Relaxed structures from a DFT study of these cases:
- a full inhibitor layer of aniline (bound by aniline + OH* → C6H6N* + H2O) on amorphous Ta2O5 with 4.7 OH per nm²
- an inhibitor layer of aniline (bound by aniline + OH* → C6H6N* + H2O) on amorphous Ta2O5 with 4.7 OH per nm²

They can include metastable forms and reference structures, such as a clean host or a free molecule. Learned potentials proposed many of the starting structures, and made any amorphous part.

A slab (C24H32N4O62Ta24), relaxed in r2SCAN+rVV10 with the first 49 atoms held:
146
Lattice="11.1278 0 0 -0.443 11.4116 0 0 0 32.5" pbc="T T F"
H 3.724 9.519 6
H 2.882 7.387 6.176
O 2.842 9.295 6.318
O 2.924 6.495 6.567
H 0.595 9.244 6.573
H 1.854 0.684 7.546
O 0.745 9.534 7.479
H 6.773 5.905 7.679
O 9.882 7.999 7.74
O 7.698 6.181 7.752
O 4.599 10.291 7.785
O 2.536 0.328 8.125
O 4.84 5.154 8.054
Ta 2.679 9.712 8.248
Ta 3.183 6.081 8.387
O 7.596 0.341 8.471
O 9.711 10.951 8.577
H 5.228 4.593 8.747
O 1.61 5.16 8.701
O 10.525 2.332 8.774
O 10.202 5.142 8.752
Ta 9.133 6.652 8.841
O 3.209 7.957 8.753
Ta 5.841 0.005 9.033
O 1.934 2.64 8.963
Ta 10.502 9.309 9.037
O 4.866 1.625 9.154
Ta 9.224 1.087 9.33
Ta 0.371 3.85 9.551
O 7.918 2.576 9.663
O 1.227 9.525 9.707
Ta 3.028 1.444 9.814
O 8.508 8.423 9.819
O 3.427 10.754 9.916
O -0.254 7.551 10.129
O 3.652 5.793 10.381
O 8.093 5.995 10.474
O 5.946 4.169 10.618
O 5.814 10.594 10.649
Ta 7.89 4.029 10.814
O 9.86 3.814 10.904
O 9.649 0.663 11.041
O 5.704 8.032 10.97
O 10.435 9.963 11.014
O 1.763 1.004 11.234
O 3.557 2.826 11.165
O 1.224 3.877 11.188
Ta 7.494 7.897 11.373
O 2.809 8.551 11.393
Ta 4.366 9.518 11.549
Ta 4.326 4.608 11.554
Ta 0.819 8.419 11.565
Ta -0.272 11.359 12.283
O 1.359 6.812 12.501
O 7.628 9.369 12.545
O 3.809 11.188 12.515
O -0.059 1.99 12.577
O 8.008 3.493 12.575
Ta 1.934 2.695 12.694
O 1.006 9.975 12.729
O 10.279 8.058 12.752
Ta 10.073 3.604 12.947
O 2.912 4.625 12.94
O 5.389 5.466 12.921
O 9.976 5.441 12.958
O 7.723 6.809 13
O 4.836 8.911 13.249
O 3.548 2.318 13.687
O 9.603 10.958 13.659
O 1.638 0.854 13.777
H 8.016 1.326 13.843
O 0.776 3.919 13.797
Ta 3.506 0.388 14.07
O 7.525 0.539 14.105
Ta 1.833 5.845 14.109
Ta 9.707 6.976 14.112
Ta 6.541 5.911 14.337
Ta 8.022 10.08 14.312
O 9.362 3.113 14.692
O 2.942 7.325 14.68
O 0.195 6.514 14.986
O 8.739 8.463 14.979
O 3.077 10.112 15.012
O 8.386 5.67 15.127
Ta 4.25 8.609 15.077
O 6.184 9.972 15.21
H 10.747 0.898 15.309
H 3.21 3.95 15.31
O 6.363 4.288 15.339
O 5.716 7.216 15.288
O 4.912 0.883 15.363
N 2.713 4.775 15.64
Ta 8.119 3.758 15.923
Ta 6.574 0.381 16.052
C 10.646 1.008 16.377
O 7.42 2.06 16.396
N 8.257 10.905 16.373
H 1.146 2.394 16.512
H 1.681 9.303 16.75
C 2.886 4.927 16.999
H 8.021 10.125 16.988
C 9.648 0.306 17.054
C 0.387 1.848 17.066
N 4.254 8.675 17.114
H 4.17 3.209 17.199
H 1.653 6.687 17.155
H 5.128 8.37 17.533
N 8.961 4.353 17.597
C 3.677 4.019 17.73
C 2.26 5.973 17.7
C 2.057 9.508 17.743
H 9.903 4.053 17.842
O 5.667 11.365 17.816
C 3.395 9.207 18.058
C 8.525 5.55 18.187
H 10.462 6.489 18.224
H 6.481 4.875 18.306
H 4.925 10.974 18.302
C 9.551 0.463 18.445
C 0.288 2 18.445
C 9.404 6.611 18.434
H 0.2 10.311 18.413
C 7.162 5.709 18.45
C 1.217 10.063 18.693
C 6.677 6.917 18.933
C 8.911 7.814 18.917
H 0.98 2.646 18.975
H 8.315 11.359 18.978
C 10.425 1.297 19.128
C 3.826 4.155 19.101
C 2.422 6.103 19.07
H 9.598 8.632 19.104
H 5.619 6.996 19.159
C 7.547 7.978 19.16
C 3.83 9.456 19.374
H 7.177 8.921 19.547
H 4.435 3.438 19.642
H 1.939 6.928 19.583
H 4.845 9.192 19.654
C 3.204 5.197 19.785
C 1.662 10.316 19.989
H 10.326 1.405 20.202
C 2.972 9.999 20.323
H 0.995 10.754 20.721
H 3.324 5.302 20.856
H 3.337 10.174 21.329
